Relaxed structures: CaMg2Al2N4

One point defect at a time was put into CaMg2Al2N4: Ca-on-Mg antisite (4-fold site); Mg vacancy (3-fold site); Al vacancy (site 2 of 2). The perfect cell has 27 atoms. Its lattice was held, and the atoms relaxed.

A neutral Ca-on-Mg antisite (4-fold site) in CaMg2Al2N4 (Cm), 27-atom cell, relaxed in r2SCAN:
27
Lattice="5.6416 -4.8972 -0.0065 5.6416 4.8972 -0.0065 0.1435 -4.8972 5.8392" pbc="T T T"
Ca 5.648 -4.868 0
Ca 5.648 -1.661 0
N 9.483 -1.541 0.428
N 3.841 -0.091 0.435
N 3.697 -3.265 0.486
Mg 2.544 -1.63 0.936
Mg 8.185 -0.003 0.929
Ca 8.211 -3.265 1.113
N 6.382 -0.02 1.848
N 6.199 -3.265 1.9
N 0.74 -1.612 1.855
Al 4.412 -3.265 2.24
Al 10.193 -1.603 2.192
Al 4.551 -0.029 2.199
Mg 6.557 1.632 3.007
N 4.149 -4.918 3.124
Mg 6.446 -4.888 3.067
N 9.825 -3.265 3.085
N 4.149 -1.612 3.124
Mg 6.446 -1.641 3.067
Al 3.023 -4.919 4.598
Al 8.655 -3.265 4.587
Al 3.023 -1.611 4.598
N 7.578 -4.89 4.734
N 1.968 -3.265 4.724
N 7.578 -1.639 4.734
Ca 5.851 -3.265 5.827

A neutral Ca-on-Mg antisite (4-fold site) in CaMg2Al2N4 (Cm), 27-atom cell, relaxed in PBEsol:
27
Lattice="5.628 -4.894 0.0037 5.628 4.894 0.0037 0.1537 -4.894 5.8608" pbc="T T T"
Ca 5.646 -4.867 0.027
Ca 5.646 -1.658 0.027
Ca 5.711 1.631 0.018
N 9.476 -1.547 0.43
N 3.848 -0.085 0.427
N 3.712 -3.263 0.476
Mg 2.552 -1.627 0.954
Mg 8.18 -0.004 0.957
Ca 8.2 -3.263 1.117
N 6.197 -3.263 1.917
N 0.743 -1.612 1.863
N 6.371 -0.019 1.866
Al 4.402 -3.263 2.248
Al 10.165 -1.606 2.212
Al 4.537 -0.025 2.208
Mg 0.925 -3.263 3.035
N 4.114 -4.915 3.119
Mg 6.445 -4.885 3.097
N 9.785 -3.263 3.098
N 4.114 -1.611 3.119
Mg 6.445 -1.64 3.097
Al 3.018 -4.915 4.62
Al 8.64 -3.263 4.618
Al 3.018 -1.61 4.62
N 7.554 -4.887 4.785
N 1.954 -3.263 4.766
N 7.554 -1.638 4.785

A neutral Mg vacancy (3-fold site) in CaMg2Al2N4 (Cm), 27-atom cell, spin-polarized, relaxed in r2SCAN:
26
Lattice="5.6416 -4.8972 -0.0065 5.6416 4.8972 -0.0065 0.1435 -4.8972 5.8392" pbc="T T T"
Ca 5.684 -4.897 0.072
N 3.771 -3.25 0.497
N 9.412 -1.647 0.49
N 3.734 0 0.47
Mg 8.199 -3.273 0.974
Mg 2.558 -1.624 0.98
Mg 8.243 0 1.078
N 6.347 -3.277 1.822
N 0.706 -1.62 1.828
N 6.335 0 1.809
Al 10.162 -1.592 2.249
Al 4.504 0 2.212
Al 4.52 -3.305 2.255
N 3.92 -4.897 3.028
Mg 6.516 -1.629 3.033
Mg 6.516 1.629 3.033
N 9.849 -3.253 3.137
N 4.208 -1.644 3.144
Al 2.954 -4.897 4.605
Al 8.674 -3.278 4.606
Al 3.032 -1.619 4.612
N 7.645 -4.897 4.805
N 1.923 -3.241 4.769
N 7.565 -1.657 4.763
Ca 5.808 -6.466 5.694
Ca 5.808 -3.328 5.694

A neutral Mg vacancy (3-fold site) in CaMg2Al2N4 (Cm), 27-atom cell, spin-polarized, relaxed in PBEsol:
26
Lattice="5.628 -4.894 0.0037 5.628 4.894 0.0037 0.1537 -4.894 5.8608" pbc="T T T"
Ca 5.687 -4.894 0.101
N 3.777 -3.251 0.489
N 9.405 -1.643 0.493
N 3.74 0 0.464
Mg 8.186 -3.269 1.002
Mg 2.558 -1.625 0.999
Mg 8.228 0 1.101
N 6.328 -3.257 1.813
N 0.7 -1.637 1.809
N 6.321 0 1.83
Al 4.488 0 2.225
Al 4.516 -3.301 2.264
Al 10.144 -1.593 2.268
N 3.893 -4.894 3.026
N 9.802 -3.253 3.146
N 4.174 -1.641 3.143
Mg 6.514 -1.634 3.057
Mg 6.514 1.634 3.057
Al 2.957 -4.894 4.628
Al 8.658 -3.279 4.638
Al 3.03 -1.615 4.634
N 1.919 -3.238 4.799
N 7.547 -1.656 4.803
N 7.628 -4.894 4.874
Ca 5.827 -6.468 5.762
Ca 5.827 -3.32 5.762

A neutral Al vacancy (site 2 of 2) in CaMg2Al2N4 (Cm), 27-atom cell, spin-polarized, relaxed in r2SCAN:
26
Lattice="5.6416 -4.8972 -0.0065 5.6416 4.8972 -0.0065 0.1435 -4.8972 5.8392" pbc="T T T"
N 3.676 -3.285 0.568
N 3.676 0.02 0.568
N 9.392 -1.632 0.71
Mg 8.124 -3.194 0.787
Mg 8.124 -0.071 0.787
Mg 2.493 -1.632 0.95
N 6.336 -3.249 1.746
N 6.336 -0.016 1.746
N 0.724 -1.632 1.878
Al 4.523 -3.299 2.241
Al 4.523 0.034 2.241
Al 10.183 -1.632 2.367
Mg 6.646 -1.632 2.947
Mg 6.574 -4.855 2.956
Mg 6.574 1.591 2.956
N 4.469 -1.632 3.145
N 4.342 -4.866 3.322
N 9.984 -3.296 3.316
Al 8.685 -3.212 4.646
Al 3.043 -4.95 4.652
N 7.428 -4.648 4.746
N 7.63 -1.632 4.714
N 1.786 -3.514 4.753
Ca 5.591 -3.197 5.702
Ca 5.591 -0.068 5.702
Ca 5.802 -6.53 5.762

A neutral Al vacancy (site 2 of 2) in CaMg2Al2N4 (Cm), 27-atom cell, spin-polarized, relaxed in PBEsol:
26
Lattice="5.628 -4.894 0.0037 5.628 4.894 0.0037 0.1537 -4.894 5.8608" pbc="T T T"
N 3.699 -3.285 0.551
N 3.699 0.022 0.551
N 9.417 -1.631 0.709
Mg 8.124 -3.188 0.795
Mg 8.124 -0.074 0.795
Mg 2.51 -1.631 0.959
N 6.34 -3.253 1.773
N 6.34 -0.01 1.773
N 0.729 -1.631 1.889
Al 4.508 -3.295 2.253
Al 4.508 0.032 2.253
Al 10.155 -1.631 2.402
Mg 6.584 -4.858 3.01
Mg 6.622 -1.631 2.988
Mg 6.584 1.595 3.01
N 4.45 -1.631 3.138
N 4.303 -4.865 3.319
N 9.931 -3.292 3.322
Al 3.013 -4.925 4.668
Al 8.641 -3.231 4.672
N 7.366 -4.63 4.822
N 1.738 -3.527 4.819
N 7.595 -1.631 4.767
Ca 5.615 -3.205 5.718
Ca 5.615 -0.058 5.718
Ca 5.814 -6.525 5.785
